Tetragonal LaOAt from first principles

The starting structure is a guess, made by putting other elements into another crystal's structure, with its cell estimated from like compounds, by learned potentials and a fit to DFT's volumes.

We optimised the atoms and lattice with plane-wave HSE06+D3 in VASP, keeping the symmetry. We then ran LAK (VASP) on the result. For comparison we relaxed it with r2SCAN+D3(BJ) (VASP) and the machine-learned potential PET-MAD-S 1.6+D3(BJ).

Computing times, on virtual CPUs of a shared Intel Xeon server
Method | k-points | One run
HSE06+D3 (VASP) | 4×4×2 | 6.8 min on 16 CPUs
r2SCAN+D3(BJ) (VASP) | 6×6×3 | 83 s on 4 CPUs
LAK (VASP) | 6×6×3 | 4.5 min on 1 CPU
mTASK (VASP) | 6×6×3 | 5 min on 1 CPU
PET-MAD-S 1.6+D3(BJ) | n/a | under 1 s on 1 CPU
One run is the wall time to compute the 6-atom cell from scratch, at fixed geometry with those k-points, plus any analysis of its bands, orbitals and charges, which differs between methods. Semilocal runs correct the energies, forces and stresses of HSE06+D3 (VASP) for a coarse k-mesh, and a single run's time leaves them out.

Spin-orbit coupling splits the 6p bands of At by 2 eV or more, so the gaps, masses and densities of states of a method without it are rough. HSE06+D3 (VASP): In tests on layered crystals, this functional mostly had a layer's own lattice within 1%, but put the layers 2 to 3% too far apart. The HSE06+D3 k-mesh is coarse, which can put its gap about 0.05 eV off.

The crystal is tetragonal (P4/nmm). Its primitive cell in POSCAR format:
LaOAt
1.0
4.1589 0 0
0 4.1589 0
0 0 9.7831
O La At
2 2 2
Direct
0 0 0
0.5 0.5 0
0.5 0 0.1194
0 0.5 0.8806
0.5 0 0.6749
0 0.5 0.3251

Property | Method and value
Band gap (eV) | HSE06+D3 gives 4.25, r2SCAN+D3(BJ) gives 3.43, LAK gives 3.52
Formation energy (eV/atom) | r2SCAN+D3(BJ) gives −3.142
Volume per atom (Å³) | HSE06+D3 gives 28.20, r2SCAN+D3(BJ) gives 27.78, PET-MAD-S 1.6+D3(BJ) gives 27.11
Bulk modulus (GPa) | PET-MAD-S 1.6+D3(BJ) gives 33
Harmonic-mean electron mass (m_e) | r2SCAN+D3(BJ) gives 0.879, LAK gives 0.825
Harmonic-mean hole mass (m_e) | LAK gives 0.64

In HSE06+D3 the gap is indirect; the valence edge is mainly At p.

At 0 K, PET-MAD-S 1.6+D3(BJ) finds no imaginary vibration in a supercell of 24 atoms.